Relaxed surfaces of KTe21Sc18 (P-62m)

Miller indices refer to the conventional cell with roughly a = 7.2 Å, c = 25.3 Å. A slab's termination, or an adsorbate's site, needn't be the most stable one. Unless it was free, the lattice is the bulk crystal's, which may come from another functional.

A (21-31) slab (5 K, 90 Sc and 105 Te atoms), relaxed in r2SCAN+rVV10 with the first 94 atoms held:
200
Lattice="19.0113 0 0 6.7897 25.4927 0 0 0 29.6504" pbc="T T F"
Te 13.154 1.68 12.143
Sc 15.389 10.217 12.156
Te 17.653 18.781 12.162
Sc 19.453 3.211 12.285
Te 21.727 11.915 12.313
Sc 11.313 20.618 12.347
Te 6.79 5.041 12.464
Sc 15.389 13.612 12.471
Te 23.985 22.147 12.502
Sc 19.466 6.728 12.622
Te 9.054 15.308 12.629
K 17.653 24.625 12.704
Te 13.126 8.449 12.78
Sc 15.388 17.029 12.788
Sc 19.464 10.144 12.937
Te 21.727 18.715 12.944
Te 17.195 1.604 12.961
Sc 4.524 3.136 13.089
Te 6.79 11.842 13.094
Sc 15.404 20.547 13.109
Te 10.864 4.975 13.245
Te 9.031 22.079 13.237
Sc 19.464 13.54 13.252
Sc 4.527 6.656 13.399
Te 13.126 15.236 13.409
Te 17.201 8.376 13.559
Sc 19.466 16.956 13.57
Te 2.242 1.536 13.695
Sc 4.527 10.072 13.717
Te 6.79 18.643 13.724
Sc 8.614 3.066 13.851
Te 10.864 11.77 13.875
Sc 19.453 20.475 13.884
Te 14.937 4.897 14.025
Sc 4.527 13.468 14.032
Te 13.154 22.006 14.027
Sc 8.598 6.583 14.182
Te 17.201 15.163 14.188
Te 2.264 8.304 14.342
Sc 4.527 16.884 14.346
Te 6.364 1.463 14.485
Sc 8.6 10 14.498
Te 10.864 18.564 14.504
Sc 12.663 2.994 14.627
Te 14.937 11.697 14.655
Sc 23.535 20.401 14.689
Te 19.011 4.824 14.806
Sc 8.6 13.395 14.813
Te 17.195 21.93 14.844
Sc 12.676 6.511 14.964
Te 21.275 15.091 14.971
K 10.864 24.408 15.046
Te 6.336 8.232 15.122
Sc 8.598 16.812 15.13
Te 10.406 1.387 15.303
Sc 12.675 9.927 15.279
Te 14.937 18.498 15.286
Sc 16.745 2.919 15.431
Te 19.011 11.625 15.436
Sc 8.614 20.33 15.451
Te 4.074 4.758 15.587
Sc 12.675 13.323 15.594
Te 21.253 21.862 15.579
Sc 16.748 6.439 15.741
Te 6.336 15.019 15.751
Te 10.411 8.159 15.901
Sc 12.676 16.739 15.912
Te 14.463 1.319 16.037
Sc 16.748 9.855 16.059
Te 19.011 18.426 16.066
Sc 1.825 2.849 16.193
Te 4.074 11.553 16.217
Sc 12.663 20.258 16.226
Te 8.148 4.68 16.367
Sc 16.748 13.251 16.374
Te 6.364 21.789 16.369
Sc 1.808 6.366 16.524
Te 10.411 14.946 16.53
Te 14.486 8.087 16.684
Sc 16.748 16.667 16.688
Te 18.586 1.246 16.827
Sc 20.821 9.783 16.84
Te 23.085 18.347 16.846
Sc 5.873 2.777 16.969
Te 8.148 11.48 16.997
Sc 16.745 20.184 17.031
Te 12.222 4.607 17.148
Sc 20.821 13.178 17.155
Te 10.406 21.713 17.186
Sc 5.886 6.294 17.306
Te 14.486 14.874 17.313
K 23.085 24.191 17.388
Te 18.558 8.015 17.464
Sc 20.82 16.595 17.472
Te 20.326 5.533 7.734
Te 20.335 12.285 8.34
Te 5.469 5.49 8.462
Te 15.929 2.329 8.718
Sc 18.343 3.64 8.756
Te 20.328 19.067 8.953
Sc 18.284 7.098 9.082
Te 5.492 12.223 9.078
Sc 3.224 3.737 9.343
Te 9.536 5.417 9.268
Sc 18.293 10.477 9.375
Te 15.977 8.781 9.546
Sc 3.188 6.909 9.577
Sc 18.288 13.88 9.686
Te 5.489 19.015 9.718
Te 1.117 1.818 9.786
Sc 3.207 10.556 9.858
Te 9.539 12.151 9.9
Sc 18.306 17.221 9.945
Sc 7.231 3.658 10.049
Te 13.538 5.329 10.046
Sc 22.218 13.707 10.151
Te 15.978 15.523 10.193
Sc 7.243 6.885 10.323
Sc 18.342 20.785 10.301
K 24.14 25.037 10.329
Te 5.048 1.909 10.502
Te 20.099 8.669 10.539
Sc 22.211 17.356 10.481
Sc 7.248 10.461 10.644
Te 9.531 18.959 10.554
Te 13.574 12.07 10.699
Te 15.953 22.033 10.698
Sc 11.336 3.555 10.861
Sc 22.234 20.522 10.877
Te 17.645 5.179 11.032
Sc 7.254 13.666 10.953
Sc 11.307 6.813 11.117
Te 9.087 1.84 11.229
Te 5.014 8.613 11.182
Te 20.105 15.44 11.158
Sc 15.35 3.281 11.342
Sc 7.253 17.266 11.276
Sc 11.327 10.381 11.444
Te 13.532 18.852 11.364
Te 17.655 11.978 11.664
Sc 11.319 13.598 11.747
Sc 7.198 20.498 11.673
Te 20.152 22.329 11.677
Te 2.711 5.112 11.771
Sc 15.365 6.841 11.754
Te 5.018 15.391 11.797
Te 9.066 8.548 11.96
Sc 11.304 17.197 12.082
Te 8.173 18.289 17.399
Sc 5.886 9.575 17.556
Te 3.607 1.39 17.727
Sc 9.969 2.725 17.784
Te 12.166 11.395 17.834
Te 16.123 4.582 17.867
Sc 5.865 13.218 17.876
Te 18.563 14.81 17.944
Sc 9.967 6.344 18.026
Sc 20.927 20.141 17.961
Te 14.425 21.6 18.025
K 16.464 24.449 18.097
Te 3.631 7.923 18.28
Sc 9.931 9.519 18.35
Sc 6.041 16.524 18.37
Te 16.096 11.349 18.478
Te 12.135 18.101 18.454
Sc 5.905 19.915 18.518
Sc 14.025 2.513 18.555
Sc 9.949 13.156 18.678
Te 18.575 21.648 18.731
Sc 13.986 6.315 18.841
Te 7.618 1.817 18.908
Te 20.224 4.569 18.881
Te 22.66 14.762 18.891
Sc 17.977 2.761 19.027
Te 7.662 7.831 19.1
Sc 13.976 9.442 19.144
Sc 9.683 16.441 19.096
Te 16.097 18.104 19.064
Sc 9.895 19.795 19.33
Sc 17.893 6.141 19.42
Te 20.229 11.264 19.442
Sc 13.962 13.103 19.488
Te 11.691 1.518 19.597
Sc 17.893 9.56 19.69
Te 22.804 21.253 19.67
Te 7.632 14.464 19.752
Sc 14.002 16.209 19.792
Te 11.699 7.784 19.916
Sc 17.913 12.932 19.927
Te 20.203 17.969 20.096
Sc 13.873 19.885 20.236
Te 15.94 1.5 20.338
Sc 17.887 16.291 20.258
Te 11.667 14.603 20.524
Te 7.482 18.437 20.616
Sc 17.919 19.683 20.572
Te 15.835 7.75 20.691
Te 15.863 14.474 21.292
Te 11.479 20.542 21.426
Te 15.808 19.989 22.286
